Relaxed structures from a DFT study of Ru(C6H6)(chd) adsorbed on Ru(0001) precovered with 10.1 H per nm²

They can include metastable forms and reference structures, such as a clean host or a free molecule. Learned potentials proposed many of the starting structures, and made any amorphous part.

A slab (H16Ru100), relaxed in rev-vdW-DF2 with the first 50 atoms held:
116
Lattice="13.5531 0 0 -6.7765 11.7373 0 0 0 27.5" pbc="T T F"
Ru 0 1.565 6
Ru 2.711 1.565 6
Ru 5.421 1.565 6
Ru 8.132 1.565 6
Ru 10.842 1.565 6
Ru -1.355 3.912 6
Ru 1.355 3.912 6
Ru 4.066 3.912 6
Ru 6.777 3.912 6
Ru 9.487 3.912 6
Ru -2.711 6.26 6
Ru 0 6.26 6
Ru 2.711 6.26 6
Ru 5.421 6.26 6
Ru 8.132 6.26 6
Ru -4.066 8.607 6
Ru -1.355 8.607 6
Ru 1.355 8.607 6
Ru 4.066 8.607 6
Ru 6.776 8.607 6
Ru -5.421 10.955 6
Ru -2.711 10.955 6
Ru 0 10.955 6
Ru 2.711 10.955 6
Ru 5.421 10.955 6
Ru 1.355 0.782 8.138
Ru 4.066 0.782 8.138
Ru 6.777 0.782 8.138
Ru 9.487 0.782 8.138
Ru 12.198 0.782 8.138
Ru 0 3.13 8.138
Ru 2.711 3.13 8.138
Ru 5.421 3.13 8.138
Ru 8.132 3.13 8.138
Ru 10.843 3.13 8.138
Ru -1.355 5.477 8.138
Ru 1.355 5.477 8.138
Ru 4.066 5.477 8.138
Ru 6.777 5.477 8.138
Ru 9.487 5.477 8.138
Ru -2.711 7.825 8.138
Ru 0 7.825 8.138
Ru 2.711 7.825 8.138
Ru 5.421 7.825 8.138
Ru 8.132 7.825 8.138
Ru -4.066 10.172 8.138
Ru -1.355 10.172 8.138
Ru 1.355 10.172 8.138
Ru 4.066 10.172 8.138
Ru 6.777 10.172 8.138
Ru -0.001 1.563 10.266
Ru 2.712 1.566 10.262
Ru 5.426 1.561 10.263
Ru 8.133 1.567 10.257
Ru 10.841 1.564 10.274
Ru -1.357 3.914 10.266
Ru 1.358 3.911 10.264
Ru 4.069 3.909 10.265
Ru 6.774 3.917 10.255
Ru 9.483 3.913 10.264
Ru -2.716 6.264 10.261
Ru -0.001 6.258 10.264
Ru 2.714 6.261 10.267
Ru 5.427 6.256 10.262
Ru 8.139 6.262 10.259
Ru -4.065 8.602 10.259
Ru -1.356 8.607 10.259
Ru 1.356 8.607 10.272
Ru 4.069 8.604 10.267
Ru 6.779 8.605 10.257
Ru -5.414 10.953 10.261
Ru -2.713 10.954 10.261
Ru -0.002 10.957 10.267
Ru 2.714 10.952 10.266
Ru 5.425 10.956 10.267
Ru 6.808 0.787 12.345
Ru 8.118 3.129 12.336
Ru -1.392 5.499 12.344
Ru 6.812 5.48 12.34
Ru 9.494 5.485 12.322
Ru -2.718 7.821 12.321
Ru 8.141 7.822 12.322
Ru -4.064 10.132 12.343
Ru 1.357 0.759 12.391
Ru 4.086 0.774 12.391
Ru 9.45 0.78 12.367
Ru 12.194 0.783 12.393
Ru -0.021 3.139 12.393
Ru 2.709 3.132 12.387
Ru 5.459 3.124 12.365
Ru 10.827 3.159 12.365
Ru 1.337 5.489 12.392
Ru 4.087 5.485 12.394
Ru -0.029 7.818 12.363
Ru 2.71 7.831 12.392
Ru 5.456 7.82 12.361
Ru 6.797 10.144 12.362
Ru -1.353 10.157 12.359
Ru 1.351 10.192 12.365
Ru 4.053 10.181 12.393
H 5.42 0.001 13.417
H 1.354 2.344 13.413
H 4.086 2.338 13.411
H -1.365 2.371 13.427
H 9.44 2.382 13.42
H -0.024 4.708 13.419
H 2.712 4.698 13.415
H 5.469 4.694 13.417
H 1.332 7.035 13.426
H 4.091 7.032 13.421
H -0.053 9.38 13.427
H 2.71 9.411 13.434
H 5.469 9.365 13.419
H -6.757 11.718 13.422
H -4.057 11.714 13.411
H 4.045 11.736 13.425
